Relaxed point defects in Pd13B2 (P-1)

Each is one defect in a periodic cell, named by the atoms that it adds and removes. Nearby atoms may have rearranged, and its site needn't be the most stable one. Unless it was free, the lattice is the bulk crystal's, which may come from another functional.

One interstitial C atom (B2CPd13), relaxed in r2SCAN with the lattice free:
16
Lattice="4.9802 0.0136 -0.0214 0.8355 6.3758 -0.0052 0.1511 3.2155 6.933" pbc="T T T"
Pd 0.853 6.336 0.006
C 5.006 4.373 0.241
Pd 4.131 2.642 0.511
Pd 3.36 5.409 1.063
Pd 1.725 1.748 1.579
Pd 0.865 4.413 2.13
B 1.697 6.364 2.071
Pd 4.981 7.203 2.695
Pd 3.329 3.46 3.122
Pd 2.648 6.152 3.818
Pd 0.949 2.459 4.229
Pd 5.147 5.225 4.749
B 4.254 3.424 4.907
Pd 4.263 7.872 5.347
Pd 2.613 4.226 5.847
Pd 1.812 6.83 6.391

One interstitial N atom (B10NPd65), relaxed in r2SCAN with the lattice free:
76
Lattice="-5.5868 -3.1263 6.9246 -9.0362 6.286 0.0227 -4.4167 -0.0542 -13.7985" pbc="T T T"
Pd -7.634 1.653 -12.226
Pd -13.428 4.288 -11.657
Pd -5.27 0.753 -11.108
Pd -10.933 3.338 -10.69
Pd -7.589 -0.309 -9.978
Pd -8.391 2.333 -9.561
Pd -13.289 2.374 -9.566
Pd -14.08 5.16 -8.997
B -10.081 3.229 -8.855
B -14.945 3.366 -8.874
Pd -10.876 1.372 -8.442
Pd -5.976 1.376 -8.431
Pd -16.591 4.102 -7.916
Pd -11.665 4.124 -7.931
Pd -13.275 0.426 -7.386
Pd -8.385 0.417 -7.392
Pd -3.437 0.443 -7.404
Pd -10.019 -3.152 -6.852
Pd -14.077 3.122 -6.905
Pd -9.187 3.108 -6.888
Pd -10.824 -0.479 -6.358
Pd -5.894 -0.496 -6.376
Pd -11.608 2.129 -5.839
Pd -6.704 2.111 -5.842
Pd -16.497 2.225 -5.753
Pd -8.327 -1.416 -5.31
Pd -12.416 4.862 -5.326
B -13.202 3.004 -4.909
B -8.303 2.983 -4.912
Pd -14.071 1.145 -4.756
Pd -9.192 1.143 -4.764
Pd -4.26 1.134 -4.788
B -18.225 3.055 -4.826
Pd -14.893 3.906 -4.202
Pd -9.997 3.888 -4.213
Pd -11.628 0.238 -3.777
Pd -6.702 0.231 -3.785
Pd -1.765 0.239 -3.8
Pd -17.249 2.899 -3.064
Pd -12.363 2.882 -3.076
Pd -7.438 2.874 -3.086
Pd -4.123 -0.775 -2.665
Pd -9.061 -0.778 -2.633
Pd -14.782 1.95 -2.096
Pd -9.902 1.948 -2.125
Pd -4.923 1.929 -2.132
B -5.827 0.094 -1.967
B -0.911 0.12 -1.972
B -10.774 0.092 -1.948
Pd -6.606 -1.764 -1.542
Pd -10.77 4.55 -1.547
Pd -12.362 0.968 -1.012
Pd -7.429 0.955 -1.035
Pd -2.502 1.001 -1.036
Pd -13.156 3.56 -0.484
Pd -8.404 3.571 -0.499
N -6.597 3.953 -0.13
Pd -4.889 -0.094 0.001
Pd -9.844 -0.01 0.015
Pd -10.72 2.656 0.529
Pd -5.646 2.497 0.577
Pd -15.585 2.673 0.555
Pd -2.418 -1.018 1.049
Pd -7.34 -1.005 1.065
Pd -13.11 1.72 1.605
Pd -8.177 1.718 1.597
B -8.945 -0.161 1.991
B -4.019 -0.156 1.986
Pd -4.904 -1.999 2.141
Pd -10.661 0.743 2.633
Pd -5.719 0.713 2.707
Pd -11.435 3.384 3.116
Pd -8.1 -0.231 3.826
Pd -13.828 2.404 4.279
Pd -5.608 -1.162 4.825
Pd -11.282 1.436 5.219

One interstitial O atom (B10OPd65), relaxed in r2SCAN with the lattice free:
76
Lattice="-5.5824 -3.1507 6.9177 -9.0059 6.2777 0.0154 -4.4227 -0.0678 -13.7985" pbc="T T T"
Pd -7.734 1.65 -12.248
B -12.542 5.944 -11.784
Pd -13.445 4.161 -11.653
Pd -5.191 0.679 -11.177
Pd -10.927 3.288 -10.679
Pd -7.533 -0.311 -10.064
Pd -8.371 2.349 -9.604
Pd -13.291 2.298 -9.527
Pd -14.086 5.048 -8.999
B -14.98 3.198 -8.846
B -10.06 3.223 -8.848
Pd -10.864 1.348 -8.462
Pd -5.871 1.372 -8.519
Pd -16.575 4.087 -7.926
Pd -11.662 4.072 -7.915
Pd -8.234 0.52 -7.59
Pd -13.359 0.384 -7.416
Pd -3.433 0.411 -7.417
Pd -14.106 3.102 -6.862
Pd -9.163 3.117 -6.871
Pd -11.037 -0.602 -6.446
Pd -5.861 -0.488 -6.392
O -9.187 -0.118 -6.001
Pd -11.58 2.068 -5.851
Pd -6.692 2.132 -5.852
Pd -16.494 1.998 -5.813
Pd -8.152 -1.665 -5.257
Pd -12.39 4.827 -5.322
B -13.149 2.943 -4.919
B -8.218 3.105 -4.892
Pd -14.072 1.103 -4.781
Pd -4.252 1.137 -4.787
Pd -9.172 1.291 -4.559
Pd -14.826 3.813 -4.162
Pd -9.958 3.936 -4.201
Pd -11.614 0.167 -3.79
Pd -6.676 0.211 -3.812
Pd -1.777 0.245 -3.799
Pd -17.219 2.787 -3.052
Pd -12.293 2.845 -3.087
Pd -7.402 2.913 -3.05
Pd -4.121 -0.794 -2.667
Pd -9.011 -0.82 -2.64
Pd -14.743 1.909 -2.084
Pd -4.953 1.952 -2.127
B -10.701 0.117 -1.982
B -5.827 0.093 -1.985
B -0.905 0.13 -1.97
Pd -9.841 1.981 -2.031
Pd -6.606 -1.777 -1.553
Pd -10.695 4.541 -1.535
Pd -2.552 0.957 -1.077
Pd -12.319 0.939 -1.035
Pd -7.419 0.961 -1.039
Pd -13.113 3.566 -0.516
Pd -8.201 3.589 -0.479
Pd -9.844 -0.046 0.015
Pd -4.948 -0.043 -0.006
Pd -8.992 6.262 0.018
Pd -15.558 2.644 0.536
Pd -5.746 2.648 0.51
Pd -10.644 2.658 0.533
Pd -2.428 -1.014 1.035
Pd -7.36 -1.036 1.051
Pd -8.15 1.692 1.573
Pd -13.042 1.761 1.563
B -4.05 -0.167 1.948
B -8.949 -0.166 1.994
Pd -4.929 -2 2.118
Pd -10.642 0.738 2.678
Pd -5.736 0.727 2.673
Pd -11.444 3.374 3.138
Pd -8.083 -0.262 3.825
Pd -13.788 2.379 4.277
Pd -5.586 -1.177 4.777
Pd -11.365 1.406 5.372

One interstitial S atom (B10Pd65S), relaxed in r2SCAN with the lattice free:
76
Lattice="-5.6186 -3.1263 6.9277 -9.0873 6.2961 0.0275 -4.4418 -0.0649 -13.8095" pbc="T T T"
Pd -7.71 1.675 -12.243
B -12.665 6.071 -11.814
Pd -13.538 4.243 -11.666
Pd -5.293 0.675 -11.172
Pd -10.999 3.357 -10.677
Pd -7.653 -0.319 -10.001
Pd -8.464 2.344 -9.578
Pd -13.379 2.349 -9.547
Pd -14.203 5.069 -9.005
B -15.096 3.233 -8.85
B -10.145 3.227 -8.843
Pd -6.049 1.434 -8.597
Pd -10.928 1.367 -8.435
Pd -16.784 4.02 -7.982
Pd -11.746 4.076 -7.923
Pd -3.207 0.406 -7.5
Pd -13.358 0.395 -7.377
Pd -8.475 0.393 -7.414
Pd -14.16 2.994 -6.903
Pd -9.237 3.12 -6.874
S -5.088 0.985 -6.617
Pd -6.143 -0.854 -6.361
Pd -10.901 -0.501 -6.378
Pd -16.644 2.135 -5.823
Pd -11.685 2.116 -5.832
Pd -6.795 2.227 -5.839
Pd -8.491 -1.461 -5.297
Pd -12.523 4.862 -5.322
B -13.287 2.986 -4.907
Pd -9.243 1.166 -4.772
B -8.48 3.072 -4.81
Pd -14.178 1.133 -4.745
Pd -4.186 1.216 -4.593
Pd -14.988 3.822 -4.159
Pd -10.155 3.925 -4.212
Pd -11.689 0.218 -3.812
Pd -6.74 0.201 -3.799
Pd -1.743 0.246 -3.805
Pd -17.343 2.857 -3.1
Pd -12.443 2.876 -3.066
Pd -7.425 2.889 -3.102
Pd -9.106 -0.758 -2.652
Pd -4.113 -0.779 -2.638
Pd -9.872 2.039 -2.115
Pd -4.943 1.994 -2.057
B -5.821 0.149 -2.001
B -0.904 0.111 -1.972
B -10.769 0.246 -2.027
Pd -14.87 1.946 -2.044
Pd -6.538 -1.745 -1.573
Pd -10.796 4.549 -1.518
Pd -12.392 1.011 -1.041
Pd -7.427 0.997 -1.047
Pd -2.505 0.976 -1.033
Pd -13.201 3.59 -0.46
Pd -8.245 3.618 -0.509
Pd -4.947 0.003 0.013
Pd -9.868 0.06 0.016
Pd -9.114 6.271 0.024
Pd -10.718 2.691 0.542
Pd -5.755 2.721 0.533
Pd -15.62 2.68 0.58
Pd -7.369 -0.957 1.083
Pd -2.461 -1.008 1.055
Pd -13.171 1.734 1.613
Pd -8.158 1.814 1.557
B -4.06 -0.119 1.975
B -8.889 0.01 2.049
Pd -4.934 -1.974 2.135
Pd -10.659 0.796 2.697
Pd -5.759 0.776 2.675
Pd -11.535 3.392 3.134
Pd -8.1 -0.213 3.878
Pd -13.932 2.366 4.262
Pd -5.647 -1.162 4.802
Pd -11.443 1.425 5.366

One interstitial H atom (B10HPd65), relaxed in r2SCAN with the lattice free:
76
Lattice="-5.5499 -3.1134 6.9116 -9.01 6.2673 -0.001 -4.4373 -0.0496 -13.8107" pbc="T T T"
Pd -7.683 1.685 -12.249
Pd -13.438 4.228 -11.693
Pd -5.227 0.712 -11.156
Pd -10.945 3.334 -10.709
Pd -7.564 -0.288 -10.028
Pd -13.288 2.33 -9.566
Pd -8.381 2.34 -9.579
Pd -14.093 5.069 -9.029
B -14.982 3.224 -8.881
B -10.076 3.23 -8.884
Pd -10.868 1.37 -8.474
Pd -5.93 1.369 -8.481
Pd -16.574 4.098 -7.953
Pd -11.668 4.099 -7.95
Pd -8.328 0.459 -7.474
Pd -13.295 0.429 -7.424
Pd -3.446 0.431 -7.427
Pd -14.088 3.109 -6.904
Pd -9.176 3.117 -6.905
Pd -10.869 -0.511 -6.41
Pd -5.865 -0.48 -6.397
H -9.205 -0.097 -6.055
Pd -16.499 2.099 -5.86
Pd -11.591 2.11 -5.869
Pd -6.676 2.12 -5.867
Pd -8.245 -1.471 -5.319
Pd -12.392 4.845 -5.349
B -18.108 2.943 -4.924
B -13.174 2.981 -4.936
B -8.257 3.017 -4.941
Pd -14.072 1.14 -4.791
Pd -4.246 1.14 -4.792
Pd -9.164 1.175 -4.728
Pd -14.863 3.871 -4.234
Pd -9.967 3.884 -4.246
Pd -11.597 0.221 -3.793
Pd -6.661 0.234 -3.803
Pd -1.766 0.232 -3.804
Pd -17.22 2.865 -3.106
Pd -12.308 2.869 -3.11
Pd -7.408 2.881 -3.108
Pd -9.009 -0.776 -2.652
Pd -4.106 -0.775 -2.665
Pd -14.735 1.959 -2.118
Pd -9.829 1.969 -2.104
Pd -4.927 1.966 -2.125
B -10.707 0.123 -1.979
B -5.802 0.116 -1.978
B -0.9 0.122 -1.978
Pd -6.588 -1.746 -1.562
Pd -10.692 4.526 -1.563
Pd -2.506 0.98 -1.054
Pd -12.307 0.985 -1.044
Pd -7.399 0.987 -1.047
Pd -13.104 3.588 -0.521
Pd -8.196 3.586 -0.515
Pd -9.815 -0.006 0.001
Pd -4.912 -0.009 -0.003
Pd -9.003 6.256 -0.005
Pd -15.533 2.673 0.513
Pd -10.626 2.672 0.514
Pd -5.721 2.667 0.509
Pd -7.324 -1 1.041
Pd -2.415 -0.996 1.038
Pd -8.129 1.73 1.557
Pd -13.033 1.75 1.554
B -8.916 -0.127 1.978
B -4.016 -0.132 1.969
Pd -4.896 -1.973 2.117
Pd -10.614 0.765 2.661
Pd -5.713 0.759 2.661
Pd -11.419 3.386 3.107
Pd -8.05 -0.241 3.804
Pd -13.761 2.386 4.247
Pd -5.56 -1.151 4.779
Pd -11.34 1.416 5.346

One interstitial Cl atom (B10ClPd65), relaxed in r2SCAN with the lattice free:
76
Lattice="-5.6624 -3.1627 6.9164 -9.0945 6.2358 0.0186 -4.4811 -0.0967 -13.805" pbc="T T T"
Pd -7.772 1.638 -12.246
B -12.776 5.936 -11.805
Pd -13.614 4.122 -11.668
Pd -5.399 0.607 -11.139
Pd -11.062 3.294 -10.682
Pd -7.744 -0.367 -9.985
Pd -8.52 2.303 -9.599
Pd -13.463 2.283 -9.54
Pd -14.275 4.978 -9.004
B -15.19 3.156 -8.85
B -10.201 3.182 -8.846
Pd -6.147 1.426 -8.578
Pd -11.021 1.327 -8.454
Pd -16.943 3.878 -8.043
Pd -11.787 4.059 -7.932
Pd -8.601 0.344 -7.438
Pd -13.451 0.352 -7.38
Pd -14.239 2.964 -6.897
Pd -9.255 3.045 -6.905
Cl -4.944 0.534 -6.628
Pd -11.033 -0.567 -6.398
Pd -6.509 -0.969 -6.304
Pd -11.722 2.048 -5.85
Pd -16.744 2.058 -5.84
Pd -6.805 2.096 -5.826
Pd -8.737 -1.543 -5.278
Pd -12.496 4.769 -5.318
B -13.307 2.904 -4.912
B -8.387 2.955 -4.878
Pd -14.253 1.065 -4.765
Pd -9.307 1.101 -4.782
Pd -4.234 1.257 -4.494
Pd -15.01 3.727 -4.177
Pd -10.096 3.815 -4.239
Pd -11.762 0.14 -3.807
Pd -6.822 0.125 -3.789
Pd -1.739 0.233 -3.83
Pd -17.403 2.76 -3.16
Pd -12.451 2.793 -3.077
Pd -7.44 2.825 -3.09
Pd -9.19 -0.823 -2.647
Pd -4.086 -0.783 -2.645
Pd -14.914 1.844 -2.066
Pd -9.917 1.926 -2.118
B -10.863 0.12 -1.987
B -0.918 0.103 -1.991
B -5.804 0.167 -2.045
Pd -4.949 2.007 -2.012
Pd -6.424 -1.771 -1.611
Pd -10.795 4.47 -1.554
Pd -7.441 0.915 -1.055
Pd -12.46 0.927 -1.018
Pd -2.518 0.978 -1.05
Pd -8.618 -2.623 -0.682
Pd -13.192 3.512 -0.471
Pd -8.262 3.546 -0.515
Pd -4.957 -0.005 0.012
Pd -9.904 0.054 0.016
Pd -9.163 6.189 0.01
Pd -10.742 2.637 0.529
Pd -5.78 2.703 0.545
Pd -15.598 2.57 0.58
Pd -2.484 -1.015 1.042
Pd -7.387 -0.991 1.089
Pd -13.186 1.634 1.597
Pd -8.185 1.737 1.565
B -8.982 -0.082 2.001
B -4.08 -0.131 1.97
Pd -4.95 -1.995 2.131
Pd -10.728 0.748 2.69
Pd -5.786 0.748 2.674
Pd -11.578 3.327 3.118
Pd -8.162 -0.226 3.854
Pd -13.994 2.262 4.225
Pd -5.73 -1.191 4.774
Pd -11.499 1.375 5.362

One interstitial He atom (B10HePd65), relaxed in r2SCAN with the lattice free:
76
Lattice="-5.5522 -3.1171 6.9231 -9.0248 6.2973 0.0002 -4.4358 -0.0401 -13.8266" pbc="T T T"
Pd -4.638 0.115 -13.733
Pd -7.641 1.687 -12.286
Pd -13.435 4.278 -11.735
Pd -5.227 0.737 -11.124
Pd -10.934 3.336 -10.719
Pd -7.584 -0.263 -10.052
Pd -13.275 2.379 -9.595
Pd -8.376 2.353 -9.597
Pd -14.094 5.108 -9.053
B -10.07 3.245 -8.889
B -14.982 3.259 -8.895
Pd -10.861 1.382 -8.494
Pd -5.96 1.366 -8.47
Pd -11.672 4.127 -7.974
Pd -16.531 4.252 -7.976
Pd -13.266 0.444 -7.43
Pd -3.453 0.432 -7.444
Pd -8.378 0.473 -7.43
Pd -14.098 3.137 -6.92
Pd -9.182 3.126 -6.929
Pd -5.876 -0.466 -6.39
Pd -10.812 -0.411 -6.396
Pd -6.687 2.136 -5.873
Pd -11.603 2.152 -5.888
Pd -16.442 2.128 -5.75
Pd -8.303 -1.425 -5.365
Pd -12.416 4.872 -5.37
B -18.119 3.01 -4.956
B -13.198 3.007 -4.937
B -8.274 3.006 -4.926
Pd -14.041 1.141 -4.792
Pd -4.256 1.132 -4.798
Pd -9.159 1.157 -4.799
Pd -10.005 3.872 -4.286
Pd -14.879 3.917 -4.246
Pd -11.582 0.244 -3.808
Pd -6.69 0.237 -3.819
Pd -1.781 0.231 -3.818
Pd -17.24 2.897 -3.118
Pd -12.319 2.891 -3.116
Pd -7.416 2.896 -3.098
Pd -9.017 -0.778 -2.666
Pd -4.096 -0.793 -2.672
Pd -4.931 1.933 -2.145
Pd -14.749 1.975 -2.136
Pd -9.852 1.952 -2.146
B -10.722 0.098 -1.98
B -5.804 0.08 -2.009
B -0.907 0.12 -1.977
Pd -6.588 -1.769 -1.566
Pd -10.674 4.543 -1.563
Pd -7.393 0.942 -1.057
Pd -12.319 0.989 -1.066
Pd -2.531 1.004 -1.085
Pd -8.249 3.428 -0.484
Pd -13.115 3.599 -0.541
Pd -9.818 -0.002 -0.007
Pd -4.915 -0.01 -0.015
Pd -15.553 2.684 0.508
Pd -10.66 2.659 0.518
Pd -5.712 2.671 0.503
Pd -7.334 -1.012 1.038
Pd -2.442 -1.043 1.043
Pd -13.056 1.741 1.513
Pd -8.13 1.71 1.586
B -4.017 -0.121 1.95
B -8.93 -0.147 1.975
Pd -4.903 -1.967 2.079
Pd -10.627 0.761 2.644
Pd -5.706 0.76 2.656
Pd -11.432 3.393 3.116
Pd -8.057 -0.226 3.801
Pd -13.86 2.421 4.055
Pd -5.563 -1.158 4.792
Pd -11.213 1.372 5.306
He -13.108 2.285 6.094

One interstitial P atom (B10PPd65), relaxed in r2SCAN with the lattice free:
76
Lattice="-5.6155 -3.1201 6.9294 -9.0852 6.2958 0.0306 -4.4367 -0.066 -13.8113" pbc="T T T"
Pd -7.702 1.679 -12.241
Pd -13.53 4.248 -11.667
Pd -5.285 0.677 -11.17
Pd -10.992 3.357 -10.68
Pd -7.643 -0.314 -9.999
Pd -8.452 2.346 -9.572
Pd -13.371 2.354 -9.544
Pd -14.193 5.073 -9
B -15.088 3.236 -8.851
B -10.135 3.228 -8.848
Pd -6.034 1.42 -8.585
Pd -10.915 1.369 -8.432
Pd -16.771 4.03 -7.982
Pd -11.74 4.065 -7.921
Pd -3.207 0.38 -7.515
Pd -13.349 0.402 -7.377
Pd -8.466 0.394 -7.415
Pd -14.159 2.999 -6.899
Pd -9.228 3.114 -6.865
P -5.061 1 -6.616
Pd -6.122 -0.837 -6.365
Pd -10.892 -0.494 -6.375
Pd -16.636 2.139 -5.827
Pd -11.682 2.123 -5.83
Pd -6.791 2.188 -5.846
Pd -8.478 -1.446 -5.297
Pd -12.531 4.878 -5.326
B -18.272 2.957 -4.895
B -13.281 2.995 -4.906
Pd -9.231 1.175 -4.77
B -8.5 3.091 -4.801
Pd -14.17 1.14 -4.74
Pd -4.19 1.214 -4.594
Pd -14.985 3.829 -4.159
Pd -10.172 3.933 -4.202
Pd -11.676 0.226 -3.805
Pd -6.73 0.2 -3.795
Pd -1.745 0.252 -3.807
Pd -17.338 2.859 -3.104
Pd -12.446 2.878 -3.06
Pd -7.424 2.883 -3.112
Pd -9.097 -0.755 -2.652
Pd -4.109 -0.777 -2.637
Pd -9.872 2.036 -2.111
Pd -4.942 2 -2.057
B -0.907 0.109 -1.976
B -10.764 0.239 -2.017
B -5.814 0.156 -1.995
Pd -14.867 1.954 -2.035
Pd -6.539 -1.732 -1.572
Pd -10.794 4.549 -1.511
Pd -12.386 1.009 -1.035
Pd -7.425 1.002 -1.044
Pd -2.502 0.98 -1.033
Pd -13.197 3.592 -0.454
Pd -8.244 3.619 -0.51
Pd -9.866 0.037 0.021
Pd -4.944 0.007 0.015
Pd -9.109 6.275 0.023
Pd -10.713 2.689 0.543
Pd -5.752 2.723 0.536
Pd -15.614 2.681 0.589
Pd -7.368 -0.959 1.081
Pd -2.457 -1.003 1.057
Pd -13.157 1.724 1.613
Pd -8.158 1.816 1.558
B -4.056 -0.115 1.979
Pd -4.928 -1.971 2.134
B -8.885 0.012 2.05
Pd -10.655 0.799 2.698
Pd -5.755 0.779 2.677
Pd -11.53 3.395 3.134
Pd -8.095 -0.201 3.879
Pd -13.927 2.37 4.264
Pd -5.644 -1.159 4.802
Pd -11.442 1.43 5.365
